Relaxed structures from a DFT study of P substituting for Sc at the coincidence interface of Al3Sc(111) with two sheets of graphene

They can include metastable forms and reference structures, such as a clean host or a free molecule. Learned potentials proposed many of the starting structures, and made any amorphous part.

A periodic cell (Al81PSc26), relaxed in r2SCAN+rVV10:
108
Lattice="12.2402 0 0 0 12.2402 0 0 0 12.2402" pbc="T T T"
Al 10.236 1.995 -0.001
Sc 12.197 8.118 -0.001
Al 2.008 10.075 0.001
Al 10.237 10.247 0
Al 6.095 0 2.032
Al 10.236 0 1.994
Al 4.054 2.047 2.046
Al 8.143 2.029 2.028
Al 12.188 2.015 2.015
Al 6.094 4.077 2.037
Al 10.174 4.077 2.039
Al 4.054 6.12 2.046
Al 8.13 6.12 2.039
Al 6.093 8.163 2.038
Al 10.173 8.163 2.04
Al 4.053 10.192 2.047
Al 8.142 10.21 2.028
Al 12.188 10.224 2.014
Al 1.998 4.076 2.053
Al 12.207 6.12 2.054
Al 1.998 8.165 2.054
Al 2.006 12.238 2.164
Sc 4.065 0 4.088
Sc 8.135 0 4.075
Sc 12.197 0 4.123
Al 6.094 2.039 4.075
Al 10.172 2.042 4.076
Al 2 2.055 4.078
Sc 4.045 4.08 4.079
Sc 8.126 4.074 4.072
Sc 12.199 4.094 4.093
Al 2.008 6.12 4.087
Al 6.09 6.121 4.075
Al 10.154 6.121 4.08
Sc 12.2 8.145 4.093
Sc 4.045 8.16 4.08
Sc 8.126 8.166 4.072
Al 1.999 10.185 4.077
Al 6.093 10.201 4.074
Al 10.172 10.199 4.075
Al 2.018 0 6.119
Al 6.106 0 6.118
Al 10.156 0 6.119
Al 4.054 2.047 6.118
Al 8.131 2.04 6.118
Al 12.206 2.056 6.119
Al 2.007 4.087 6.119
Al 6.091 4.076 6.119
Al 10.156 4.08 6.119
Al 4.047 6.12 6.119
Al 8.123 6.12 6.118
Al 12.191 6.12 6.119
Al 2.007 8.153 6.12
Al 6.091 8.164 6.118
Al 10.156 8.16 6.119
Al 4.053 10.194 6.119
Al 8.131 10.2 6.119
Al 12.208 10.184 6.119
Sc 4.064 0 8.148
Sc 12.196 0.001 8.116
Sc 12.199 4.095 8.145
Sc 12.199 8.147 8.145
Sc 8.133 0 8.161
Al 6.093 2.04 8.161
Al 10.171 2.042 8.162
Al 1.999 2.056 8.161
Sc 4.046 4.08 8.158
Sc 8.127 4.075 8.165
Al 2.007 6.121 8.151
Al 6.09 6.121 8.162
Al 10.156 6.12 8.158
Sc 4.046 8.162 8.158
Sc 8.126 8.166 8.165
Al 2 10.185 8.16
Al 6.093 10.2 8.162
Al 10.17 10.199 8.161
Al 2.007 0.002 10.072
Al 6.095 0 10.204
Al 10.235 0.001 10.243
Al 4.053 2.049 10.19
Al 8.141 2.029 10.208
Al 12.189 2.014 10.223
Al 1.999 4.077 10.183
Al 6.093 4.078 10.199
Al 10.173 4.078 10.198
Al 4.054 6.121 10.191
Al 8.131 6.121 10.198
Al 12.208 6.121 10.183
Al 1.998 8.166 10.184
Al 6.093 8.163 10.199
Al 10.173 8.162 10.198
Al 4.054 10.193 10.19
Al 8.141 10.211 10.209
Al 12.189 10.227 10.224
P 1.017 0.001 12.237
Sc 4.019 0 12.237
Sc 8.134 0 12.238
Al 6.095 2.034 12.237
Al 2.01 2.167 12.236
Sc 4.065 4.09 12.238
Sc 8.134 4.078 12.238
Sc 12.198 4.123 12.238
Al 2.018 6.12 12.238
Al 6.105 6.12 12.239
Al 10.156 6.121 12.238
Sc 4.064 8.151 12.238
Sc 8.133 8.163 12.238
Al 6.095 10.207 12.237

A periodic cell (Al54C64PSc17), relaxed in r2SCAN+rVV10 with the first 44 atoms held:
136
Lattice="8.6554 4.9972 0 -8.6554 4.9972 0 0 0 22.6063" pbc="T T T"
C -0.731 1.244 16.466
C 2.155 1.244 16.472
C -2.894 2.493 16.453
C -0.009 2.493 16.47
C 1.433 2.492 16.475
C 4.319 2.493 16.47
C -5.058 3.741 16.466
C -2.172 3.741 16.467
C -0.73 3.742 16.472
C 2.155 3.742 16.477
C 3.598 3.743 16.466
C 6.482 3.743 16.467
C -7.221 4.992 16.475
C -4.337 4.991 16.477
C -2.893 4.991 16.479
C -0.01 4.992 16.477
C 1.433 4.992 16.479
C 4.319 4.992 16.453
C 5.761 4.992 16.453
C 8.646 4.992 16.477
C -5.058 6.242 16.475
C -2.172 6.242 16.477
C -0.73 6.241 16.475
C 2.155 6.242 16.467
C 3.598 6.241 16.453
C 6.482 6.241 16.453
C -2.894 7.49 16.472
C -0.008 7.489 16.477
C 1.434 7.49 16.472
C 4.319 7.49 16.453
C -0.73 8.739 16.479
C 2.155 8.739 16.47
Al -2.2 2.061 20.087
Al 0.738 2.064 20.078
Al -6.503 4.604 20.078
Al -0.728 4.604 20.079
Al 5.04 4.607 20.087
Al -5.081 7.057 20.078
Al -2.149 7.057 20.079
Al 0.686 7.061 20.079
Al 3.625 7.058 20.087
Sc -3.615 4.575 20.22
Sc 2.155 4.575 20.22
Sc 7.925 4.575 20.22
Al -0.732 1.244 2.284
Sc 2.152 1.246 2.299
Al -5.067 3.75 2.305
Al -2.181 3.754 2.283
Al 0.713 3.754 2.288
Al 3.584 3.761 2.284
Al 6.48 3.757 2.29
Al -3.619 6.25 2.282
Sc -0.731 6.254 2.311
Al 2.148 6.256 2.313
Sc 5.03 6.256 2.3
Al 0.709 8.747 2.311
Al -2.176 2.092 4.626
Al 0.722 2.078 4.64
Al 3.591 2.09 4.624
Sc -3.611 4.598 4.638
Al -0.734 4.592 4.647
Al 5.031 4.605 4.639
Al -2.175 7.09 4.645
Al -6.508 4.566 4.681
Sc 2.146 4.579 4.667
Sc 7.909 4.593 4.666
Al 0.72 7.096 4.703
Al 3.57 7.098 4.678
Sc -0.722 2.89 6.905
Sc 5.007 2.957 6.904
Al 0.69 0.407 7.044
Al -3.568 2.924 6.99
Al 3.564 5.422 7.043
Al -5.041 5.475 6.99
Al 2.137 2.937 7.078
Al -2.174 5.43 7.1
Al 0.636 5.414 7.099
Al 6.477 5.41 7.076
Al -0.78 7.871 7.101
Sc 2.182 7.943 7.166
Al -4.47 4.104 9.246
Al 2.024 5.869 9.338
Al 0.302 8.846 9.342
Al 0.743 3.601 9.443
Al -1.954 3.815 9.387
Sc -6.485 6.104 9.401
Al -3.465 6.43 9.388
Sc 4.909 6.361 9.399
Al -0.798 1.291 9.521
Al 3.583 3.693 9.522
Al 6.354 3.872 9.452
P 2.346 8.04 10.14
C -2.074 1.29 13.138
C 0.808 1.29 13.147
C -1.354 2.539 13.143
C 0.088 2.54 13.145
C 2.974 2.54 13.139
C -2.076 3.789 13.142
C 0.809 3.789 13.148
C 2.251 3.789 13.15
C 5.137 3.788 13.144
C -1.354 5.038 13.143
C 4.415 5.036 13.146
C 7.301 5.037 13.149
C -6.404 6.287 13.142
C -3.518 6.287 13.143
C -2.075 6.287 13.144
C 5.137 6.287 13.138
C -4.239 7.536 13.144
C -2.076 8.785 13.148
C -4.241 2.54 13.165
C -6.404 3.788 13.205
C -3.518 3.789 13.152
C -8.568 5.037 13.162
C -5.682 5.036 13.168
C -4.239 5.038 13.153
C 0.088 5.038 13.152
C 2.972 5.038 13.16
C 0.81 6.287 13.168
C 2.252 6.287 13.185
C -1.354 7.536 13.152
C 0.088 7.537 13.17
C 2.973 7.536 13.203
C 0.809 8.786 13.188
Al 0.734 0.428 22.514
Al -3.62 2.886 22.515
Al 2.152 2.888 22.515
Al -5.084 5.426 22.511
Al -2.152 5.429 22.514
Al 0.689 5.429 22.517
Al 3.613 5.431 22.515
Al 6.461 5.426 22.516
Al -0.73 7.883 22.519
Sc -0.732 2.914 22.562
Sc 5.038 2.917 22.562
Sc 2.151 7.913 22.584

A periodic cell (Al54C64Sc18), relaxed in r2SCAN+rVV10 with the first 44 atoms held:
136
Lattice="8.6554 4.9972 0 -8.6554 4.9972 0 0 0 22.6063" pbc="T T T"
C -0.731 1.244 16.466
C 2.155 1.244 16.472
C -2.894 2.493 16.453
C -0.009 2.493 16.47
C 1.433 2.492 16.475
C 4.319 2.493 16.47
C -5.058 3.741 16.466
C -2.172 3.741 16.467
C -0.73 3.742 16.472
C 2.155 3.742 16.477
C 3.598 3.743 16.466
C 6.482 3.743 16.467
C -7.221 4.992 16.475
C -4.337 4.991 16.477
C -2.893 4.991 16.479
C -0.01 4.992 16.477
C 1.433 4.992 16.479
C 4.319 4.992 16.453
C 5.761 4.992 16.453
C 8.646 4.992 16.477
C -5.058 6.242 16.475
C -2.172 6.242 16.477
C -0.73 6.241 16.475
C 2.155 6.242 16.467
C 3.598 6.241 16.453
C 6.482 6.241 16.453
C -2.894 7.49 16.472
C -0.008 7.489 16.477
C 1.434 7.49 16.472
C 4.319 7.49 16.453
C -0.73 8.739 16.479
C 2.155 8.739 16.47
Al -2.2 2.061 20.087
Al 0.738 2.064 20.078
Al -6.503 4.604 20.078
Al -0.728 4.604 20.079
Al 5.04 4.607 20.087
Al -5.081 7.057 20.078
Al -2.149 7.057 20.079
Al 0.686 7.061 20.079
Al 3.625 7.058 20.087
Sc -3.615 4.575 20.22
Sc 2.155 4.575 20.22
Sc 7.925 4.575 20.22
Al -0.735 1.254 2.308
Sc 2.15 1.254 2.302
Al -5.062 3.753 2.309
Al -2.18 3.754 2.307
Al 0.708 3.754 2.308
Al 3.59 3.754 2.307
Al 6.478 3.753 2.309
Al -3.62 6.251 2.307
Sc -0.735 6.251 2.302
Al 2.15 6.251 2.308
Sc 5.035 6.251 2.303
Al 0.704 8.752 2.307
Al -2.18 2.091 4.667
Al 0.708 2.09 4.669
Al 3.59 2.091 4.667
Al -6.507 4.59 4.668
Sc -3.622 4.59 4.674
Al -0.737 4.59 4.668
Sc 2.148 4.59 4.674
Al 5.033 4.59 4.668
Sc 7.918 4.59 4.673
Al -2.177 7.087 4.668
Al 0.705 7.088 4.667
Al 3.594 7.087 4.669
Sc -0.739 2.928 7.002
Sc 5.031 2.928 7.003
Sc 2.146 7.925 7.002
Al 0.681 0.416 7.064
Al -3.624 2.957 7.063
Al 2.146 2.957 7.064
Al -5.046 5.414 7.064
Al -2.204 5.413 7.064
Al 0.724 5.414 7.064
Al 3.567 5.413 7.064
Al 6.494 5.414 7.064
Al -0.739 7.954 7.063
Sc 2.143 1.269 9.361
Sc -0.742 6.266 9.361
Sc 5.029 6.266 9.361
Al -0.742 1.24 9.503
Al -5.043 3.78 9.503
Al -2.21 3.783 9.496
Al 0.727 3.781 9.506
Al 3.56 3.781 9.505
Al 6.498 3.782 9.496
Al -3.627 6.237 9.506
Al 2.144 6.237 9.497
Al 0.675 8.778 9.501
C -0.826 1.111 13.135
C 0.616 1.112 13.143
C -2.99 2.362 13.118
C -1.547 2.361 13.127
C 1.338 2.361 13.139
C 2.78 2.361 13.137
C -5.154 3.61 13.134
C -3.712 3.611 13.128
C -0.826 3.61 13.127
C 0.616 3.61 13.131
C 3.501 3.61 13.129
C 4.944 3.61 13.124
C -7.318 4.86 13.145
C -5.876 4.86 13.143
C -2.991 4.859 13.129
C -1.548 4.859 13.12
C 1.338 4.859 13.128
C 2.78 4.859 13.127
C 5.666 4.859 13.118
C 7.108 4.86 13.131
C -5.154 6.108 13.139
C -3.712 6.109 13.131
C -0.826 6.109 13.113
C 0.617 6.109 13.121
C 3.5 6.109 13.118
C 4.944 6.109 13.109
C -2.991 7.358 13.126
C -1.548 7.359 13.12
C 1.338 7.359 13.131
C 2.78 7.359 13.128
C -0.826 8.608 13.132
C 0.616 8.608 13.137
Al 0.732 0.431 22.517
Al -3.618 2.888 22.519
Al 2.152 2.887 22.518
Al -5.081 5.427 22.518
Al -2.153 5.428 22.518
Al 0.689 5.427 22.518
Al 3.617 5.428 22.518
Al 6.46 5.427 22.519
Al -0.733 7.884 22.519
Sc -0.732 2.916 22.58
Sc 5.037 2.916 22.58
Sc 2.152 7.913 22.58

A periodic cell (Al54C64PSc17), relaxed in r2SCAN+rVV10 with the first 44 atoms held:
136
Lattice="8.6554 4.9972 0 -8.6554 4.9972 0 0 0 22.6063" pbc="T T T"
C -0.731 1.244 16.466
C 2.155 1.244 16.472
C -2.894 2.493 16.453
C -0.009 2.493 16.47
C 1.433 2.492 16.475
C 4.319 2.493 16.47
C -5.058 3.741 16.466
C -2.172 3.741 16.467
C -0.73 3.742 16.472
C 2.155 3.742 16.477
C 3.598 3.743 16.466
C 6.482 3.743 16.467
C -7.221 4.992 16.475
C -4.337 4.991 16.477
C -2.893 4.991 16.479
C -0.01 4.992 16.477
C 1.433 4.992 16.479
C 4.319 4.992 16.453
C 5.761 4.992 16.453
C 8.646 4.992 16.477
C -5.058 6.242 16.475
C -2.172 6.242 16.477
C -0.73 6.241 16.475
C 2.155 6.242 16.467
C 3.598 6.241 16.453
C 6.482 6.241 16.453
C -2.894 7.49 16.472
C -0.008 7.489 16.477
C 1.434 7.49 16.472
C 4.319 7.49 16.453
C -0.73 8.739 16.479
C 2.155 8.739 16.47
Al -2.2 2.061 20.087
Al 0.738 2.064 20.078
Al -6.503 4.604 20.078
Al -0.728 4.604 20.079
Al 5.04 4.607 20.087
Al -5.081 7.057 20.078
Al -2.149 7.057 20.079
Al 0.686 7.061 20.079
Al 3.625 7.058 20.087
Sc -3.615 4.575 20.22
Sc 2.155 4.575 20.22
Sc 7.925 4.575 20.22
Al -0.734 1.252 2.31
Sc 2.152 1.254 2.307
Al -5.064 3.75 2.304
Al -2.178 3.751 2.307
Al 0.711 3.753 2.309
Al 3.589 3.753 2.322
Al 6.477 3.752 2.318
Al 2.149 6.248 2.314
Sc 5.036 6.249 2.331
Al -3.622 6.259 2.312
Sc -0.738 6.252 2.312
Al 0.703 8.749 2.302
Al -2.179 2.093 4.675
Al 0.703 2.08 4.663
Al 3.599 2.096 4.682
Al -6.505 4.585 4.653
Sc -3.622 4.595 4.652
Al -0.74 4.586 4.663
Sc 2.153 4.578 4.699
Al 5.036 4.593 4.722
Sc 7.919 4.579 4.678
Al -2.194 7.098 4.684
Al 0.702 7.07 4.667
Al 3.586 7.097 4.67
Al 0.674 0.406 7.026
Sc -0.727 2.923 6.992
Al -5.045 5.393 7.037
Al -2.211 5.402 7.044
Sc 2.104 7.929 6.989
Al -3.631 2.927 7.082
Al 2.139 2.924 7.077
Sc 5.012 2.922 7.066
Al 0.727 5.397 7.06
Al 3.599 5.491 7.105
Al 6.47 5.459 7.145
Al -0.765 7.936 7.065
P 4.8 5.269 9.327
Sc -6.529 6.152 9.342
Al -0.69 1.205 9.369
Al -5.015 3.71 9.359
Al -2.238 3.749 9.372
Sc -0.743 6.205 9.366
Al 2.134 6.223 9.402
Al 0.696 3.697 9.515
Al -3.636 6.143 9.539
Al -2.066 8.64 9.514
Al 0.666 8.717 9.511
Al 3.406 3.451 9.639
C 0.097 0.187 13.11
C -2.066 1.437 13.093
C 0.818 1.436 13.103
C 2.261 1.437 13.101
C -4.23 2.686 13.093
C -1.345 2.686 13.098
C 0.097 2.686 13.104
C 2.984 2.687 13.11
C 4.426 2.686 13.114
C -6.394 3.935 13.107
C -3.508 3.935 13.1
C -2.066 3.935 13.103
C 0.82 3.935 13.111
C 2.261 3.936 13.114
C 5.147 3.935 13.107
C 6.59 3.935 13.11
C -5.672 5.184 13.102
C -4.229 5.184 13.106
C -1.344 5.184 13.113
C 0.098 5.185 13.116
C 2.983 5.185 13.106
C 4.425 5.185 13.099
C 7.311 5.184 13.103
C -3.508 6.434 13.113
C -2.066 6.434 13.119
C 0.819 6.434 13.121
C 2.261 6.434 13.108
C 5.147 6.434 13.091
C -1.344 7.683 13.124
C 0.097 7.683 13.125
C 2.983 7.683 13.101
C 0.819 8.932 13.115
Al 0.73 0.43 22.52
Al -3.618 2.888 22.525
Al 2.152 2.888 22.522
Al -5.083 5.428 22.516
Al -2.152 5.429 22.517
Al 0.69 5.426 22.522
Al 3.617 5.428 22.527
Al 6.458 5.427 22.525
Al -0.735 7.884 22.521
Sc -0.731 2.916 22.58
Sc 5.036 2.917 22.585
Sc 2.15 7.913 22.579

A periodic cell (Al54C64PSc17), relaxed in r2SCAN+rVV10 with the first 44 atoms held:
136
Lattice="8.6554 4.9972 0 -8.6554 4.9972 0 0 0 22.6063" pbc="T T T"
C -0.731 1.244 16.466
C 2.155 1.244 16.472
C -2.894 2.493 16.453
C -0.009 2.493 16.47
C 1.433 2.492 16.475
C 4.319 2.493 16.47
C -5.058 3.741 16.466
C -2.172 3.741 16.467
C -0.73 3.742 16.472
C 2.155 3.742 16.477
C 3.598 3.743 16.466
C 6.482 3.743 16.467
C -7.221 4.992 16.475
C -4.337 4.991 16.477
C -2.893 4.991 16.479
C -0.01 4.992 16.477
C 1.433 4.992 16.479
C 4.319 4.992 16.453
C 5.761 4.992 16.453
C 8.646 4.992 16.477
C -5.058 6.242 16.475
C -2.172 6.242 16.477
C -0.73 6.241 16.475
C 2.155 6.242 16.467
C 3.598 6.241 16.453
C 6.482 6.241 16.453
C -2.894 7.49 16.472
C -0.008 7.489 16.477
C 1.434 7.49 16.472
C 4.319 7.49 16.453
C -0.73 8.739 16.479
C 2.155 8.739 16.47
Al -2.2 2.061 20.087
Al 0.738 2.064 20.078
Al -6.503 4.604 20.078
Al -0.728 4.604 20.079
Al 5.04 4.607 20.087
Al -5.081 7.057 20.078
Al -2.149 7.057 20.079
Al 0.686 7.061 20.079
Al 3.625 7.058 20.087
Sc -3.615 4.575 20.22
Sc 2.155 4.575 20.22
Sc 7.925 4.575 20.22
Al -0.735 1.255 2.306
Sc 2.151 1.255 2.331
Al 6.471 3.749 2.313
Al -5.062 3.753 2.315
Al -2.182 3.756 2.308
Al 0.709 3.755 2.312
Al 3.59 3.754 2.319
Sc 5.035 6.249 2.313
Al -3.622 6.251 2.323
Sc -0.738 6.252 2.309
Al 2.151 6.251 2.306
Al 0.707 8.75 2.304
Al -2.177 2.086 4.664
Al 0.701 2.086 4.676
Al 3.583 2.088 4.723
Al -6.516 4.578 4.671
Sc -3.615 4.597 4.695
Al -0.727 4.59 4.668
Sc 2.155 4.592 4.684
Al 5.031 4.572 4.687
Sc 7.912 4.585 4.653
Al -2.19 7.091 4.684
Al 0.708 7.093 4.652
Al 3.603 7.094 4.669
Sc -0.749 2.937 6.996
Al 0.731 5.412 7.035
Al 6.506 5.41 7.047
Sc 2.156 7.888 6.992
Al -0.726 7.961 7.041
Al 0.704 0.419 7.084
Al 2.114 2.9 7.149
Sc 5.039 2.915 7.064
Al -3.617 2.962 7.056
Al -5.122 5.398 7.101
Al -2.185 5.421 7.078
Al 3.591 5.402 7.068
Sc -0.648 6.305 9.343
P -5.559 6.622 9.297
Al -0.694 1.226 9.369
Al -5.03 3.772 9.393
Al 0.716 3.835 9.383
Sc 5.081 6.298 9.367
Al 0.717 8.829 9.369
Al -2.142 3.798 9.516
Al 6.576 3.818 9.539
Al 3.642 3.953 9.528
Al 2.192 6.266 9.521
Al -3.293 6.265 9.632
C 0.119 0.132 13.107
C -2.044 1.382 13.103
C 0.84 1.381 13.098
C 2.282 1.382 13.097
C -4.21 2.632 13.104
C -1.323 2.631 13.107
C 0.119 2.631 13.104
C 3.004 2.631 13.102
C 4.446 2.631 13.11
C -6.373 3.88 13.106
C -3.488 3.88 13.11
C -2.046 3.88 13.114
C 0.84 3.881 13.112
C 2.282 3.881 13.111
C 5.168 3.88 13.115
C 6.61 3.881 13.119
C -5.652 5.13 13.099
C -4.209 5.129 13.107
C -1.323 5.13 13.126
C 0.118 5.13 13.125
C 3.003 5.13 13.116
C 4.445 5.129 13.109
C 7.332 5.129 13.112
C -3.487 6.379 13.113
C -2.044 6.379 13.129
C 0.84 6.379 13.125
C 2.282 6.379 13.117
C 5.168 6.379 13.098
C -1.323 7.628 13.128
C 0.118 7.628 13.126
C 3.003 7.628 13.11
C 0.84 8.877 13.112
Al 0.732 0.431 22.523
Al -3.619 2.89 22.523
Al 2.152 2.887 22.526
Al -5.081 5.427 22.526
Al -2.154 5.428 22.519
Al 0.692 5.427 22.522
Al 3.616 5.428 22.521
Al 6.457 5.427 22.519
Al -0.734 7.883 22.519
Sc -0.733 2.918 22.58
Sc 5.035 2.915 22.587
Sc 2.152 7.912 22.58

A periodic cell (Al54C64PSc17), relaxed in r2SCAN+rVV10 with the first 44 atoms held:
136
Lattice="8.6554 4.9972 0 -8.6554 4.9972 0 0 0 22.6063" pbc="T T T"
C -0.731 1.244 16.466
C 2.155 1.244 16.472
C -2.894 2.493 16.453
C -0.009 2.493 16.47
C 1.433 2.492 16.475
C 4.319 2.493 16.47
C -5.058 3.741 16.466
C -2.172 3.741 16.467
C -0.73 3.742 16.472
C 2.155 3.742 16.477
C 3.598 3.743 16.466
C 6.482 3.743 16.467
C -7.221 4.992 16.475
C -4.337 4.991 16.477
C -2.893 4.991 16.479
C -0.01 4.992 16.477
C 1.433 4.992 16.479
C 4.319 4.992 16.453
C 5.761 4.992 16.453
C 8.646 4.992 16.477
C -5.058 6.242 16.475
C -2.172 6.242 16.477
C -0.73 6.241 16.475
C 2.155 6.242 16.467
C 3.598 6.241 16.453
C 6.482 6.241 16.453
C -2.894 7.49 16.472
C -0.008 7.489 16.477
C 1.434 7.49 16.472
C 4.319 7.49 16.453
C -0.73 8.739 16.479
C 2.155 8.739 16.47
Al -2.2 2.061 20.087
Al 0.738 2.064 20.078
Al -6.503 4.604 20.078
Al -0.728 4.604 20.079
Al 5.04 4.607 20.087
Al -5.081 7.057 20.078
Al -2.149 7.057 20.079
Al 0.686 7.061 20.079
Al 3.625 7.058 20.087
Sc -3.615 4.575 20.22
Sc 2.155 4.575 20.22
Sc 7.925 4.575 20.22
Al -0.732 1.261 2.303
Sc 2.149 1.263 2.306
Al -5.066 3.753 2.33
Al -2.186 3.755 2.3
Al 0.707 3.762 2.305
Al 3.597 3.757 2.304
Al 6.482 3.752 2.306
Al -3.623 6.249 2.3
Sc 5.04 6.25 2.305
Sc -0.74 6.251 2.282
Al 2.151 6.251 2.313
Al 0.706 8.755 2.315
Sc 2.17 4.566 4.65
Sc 7.907 4.626 4.65
Al -2.192 2.105 4.679
Al 0.712 2.09 4.684
Al 3.595 2.078 4.681
Al -6.513 4.555 4.735
Sc -3.61 4.6 4.661
Al -0.731 4.606 4.653
Al 5.032 4.597 4.686
Al -2.16 7.089 4.657
Al 0.761 7.123 4.696
Al 3.558 7.101 4.733
Sc -0.744 2.948 7.015
Sc 5.048 2.918 7.021
Al 0.724 5.335 6.957
Al -2.226 5.4 7.035
Al -0.801 8.001 6.963
Al -3.698 2.945 7.064
Al 2.168 2.976 7.079
Al -7.909 5.368 7.065
Al -5.094 5.36 7.062
Al 6.524 5.426 7.076
Al 3.556 5.496 7.066
P 1.392 7.481 7.745
Sc -0.698 6.289 9.261
Sc 2.167 1.309 9.398
Sc 5.077 6.261 9.397
Al -0.713 1.275 9.48
Al -5.107 3.742 9.452
Al -2.217 3.792 9.472
Al 0.755 3.8 9.502
Al 3.601 3.786 9.478
Al 6.534 3.794 9.491
Al -3.618 6.223 9.474
Al 2.197 6.219 9.737
Al 0.684 8.83 9.721
C 0.095 0.141 13.145
C -2.067 1.39 13.125
C 0.816 1.39 13.13
C 2.26 1.391 13.121
C -4.233 2.641 13.129
C -1.346 2.64 13.132
C 0.095 2.64 13.135
C 2.982 2.641 13.127
C 4.424 2.64 13.134
C -6.395 3.888 13.149
C -3.51 3.889 13.133
C -2.068 3.889 13.135
C 0.817 3.889 13.144
C 2.259 3.889 13.141
C 5.146 3.888 13.135
C 6.588 3.889 13.146
C -5.673 5.137 13.131
C -4.231 5.138 13.135
C -1.346 5.138 13.147
C 2.981 5.138 13.142
C 4.423 5.137 13.127
C 7.309 5.138 13.141
C -3.51 6.387 13.136
C -2.068 6.388 13.148
C 5.145 6.387 13.117
C 2.981 7.637 13.148
C 0.096 5.139 13.157
C 0.816 6.387 13.166
C 2.259 6.388 13.154
C -1.346 7.636 13.158
C 0.095 7.636 13.168
C 0.817 8.885 13.156
Al 0.735 0.432 22.518
Al -3.619 2.888 22.521
Al 2.154 2.888 22.515
Al -5.084 5.428 22.518
Al -2.154 5.43 22.511
Al 0.692 5.432 22.514
Al 3.616 5.431 22.519
Al 6.46 5.431 22.515
Al -0.729 7.887 22.517
Sc -0.731 2.92 22.581
Sc 5.04 2.918 22.582
Sc 2.154 7.917 22.597

A slab (Al54C64PSc17), relaxed in r2SCAN+rVV10 with the first 44 atoms held:
136
Lattice="8.6554 4.9972 0 -8.6554 4.9972 0 0 0 32.02" pbc="T T F"
C -2.894 2.493 9.842
C 4.319 4.992 9.841
C 5.761 4.992 9.842
C 3.598 6.241 9.842
C 6.482 6.241 9.841
C 4.319 7.49 9.841
C -0.731 1.244 9.855
C 2.155 1.244 9.86
C -0.009 2.493 9.859
C 1.433 2.492 9.864
C 4.319 2.493 9.859
C -5.058 3.741 9.855
C -2.172 3.741 9.856
C -0.73 3.742 9.86
C 2.155 3.742 9.866
C 3.598 3.743 9.855
C 6.482 3.743 9.856
C -7.221 4.992 9.864
C -4.337 4.991 9.866
C -2.893 4.991 9.867
C -0.01 4.992 9.865
C 1.433 4.992 9.867
C 8.646 4.992 9.866
C -5.058 6.242 9.864
C -2.172 6.242 9.865
C -0.73 6.241 9.863
C 2.155 6.242 9.856
C -2.894 7.49 9.86
C -0.008 7.489 9.865
C 1.434 7.49 9.86
C -0.73 8.739 9.867
C 2.155 8.739 9.859
Al -2.2 2.061 13.476
Al 0.738 2.064 13.467
Al -6.503 4.604 13.467
Al -0.728 4.604 13.467
Al 5.04 4.607 13.476
Al -5.081 7.057 13.467
Al -2.149 7.057 13.467
Al 0.686 7.061 13.467
Al 3.625 7.058 13.476
Sc -3.615 4.575 13.609
Sc 2.155 4.575 13.609
Sc 7.925 4.575 13.609
C 0.093 0.071 6.486
C -2.071 1.32 6.485
C 0.813 1.32 6.486
C 2.257 1.32 6.487
C -4.235 2.57 6.484
C -1.35 2.569 6.485
C 0.093 2.57 6.486
C 2.977 2.569 6.486
C 4.421 2.57 6.486
C -6.399 3.819 6.486
C -3.514 3.818 6.485
C -2.071 3.819 6.486
C 0.813 3.818 6.486
C 2.257 3.819 6.486
C 5.141 3.818 6.485
C 6.584 3.819 6.486
C -5.678 5.068 6.486
C -4.235 5.068 6.486
C -1.35 5.068 6.486
C 0.093 5.068 6.486
C 2.977 5.068 6.485
C 4.42 5.068 6.484
C 7.305 5.068 6.485
C -3.514 6.317 6.486
C -2.071 6.317 6.486
C 0.813 6.317 6.486
C 2.257 6.317 6.485
C 5.141 6.317 6.484
C -1.35 7.566 6.486
C 0.093 7.567 6.486
C 2.977 7.566 6.485
C 0.813 8.816 6.486
Al 0.733 0.428 15.91
Al -3.62 2.887 15.91
Al 2.152 2.888 15.911
Al -5.084 5.426 15.906
Al -2.152 5.429 15.909
Al 0.69 5.429 15.912
Al 3.612 5.431 15.911
Al 6.461 5.427 15.912
Al -0.73 7.883 15.914
Sc -0.731 2.914 15.96
Sc 5.038 2.918 15.96
Sc 2.151 7.913 15.985
Al -0.732 1.245 18.294
Sc 2.153 1.245 18.307
Al -5.066 3.751 18.314
Al -2.18 3.754 18.293
Al 0.713 3.754 18.298
Al 3.586 3.76 18.294
Al 6.48 3.757 18.299
Al -3.619 6.252 18.292
Sc -0.73 6.255 18.319
Al 2.149 6.255 18.322
Sc 5.029 6.257 18.308
Al 0.708 8.748 18.321
Al -2.175 2.092 20.639
Al 3.592 2.091 20.637
Al 0.721 2.08 20.653
Al -6.507 4.567 20.697
Sc -3.611 4.598 20.654
Al -0.735 4.592 20.66
Sc 2.147 4.58 20.684
Al 5.033 4.603 20.652
Sc 7.909 4.592 20.685
Al -2.175 7.09 20.659
Al 0.719 7.096 20.718
Al 3.57 7.098 20.694
Sc -0.722 2.891 22.927
Sc 5.007 2.958 22.926
Al -3.572 2.929 23.014
Al -5.039 5.469 23.014
Al 0.69 0.404 23.065
Al 2.138 2.941 23.093
Al -2.172 5.432 23.115
Al 0.639 5.419 23.126
Al 3.561 5.424 23.064
Al 6.48 5.409 23.092
Al -0.775 7.872 23.13
Sc 2.182 7.943 23.182
Al -4.522 4.076 25.289
Al -1.985 3.799 25.391
Al 2.03 5.9 25.376
Sc -6.49 6.126 25.403
Sc 4.925 6.347 25.402
Al -3.494 6.413 25.391
Al 0.331 8.838 25.382
Al 0.737 3.622 25.452
Al 6.367 3.857 25.461
Al -0.789 1.292 25.553
Al 3.586 3.702 25.556
P 2.337 8.035 26.349
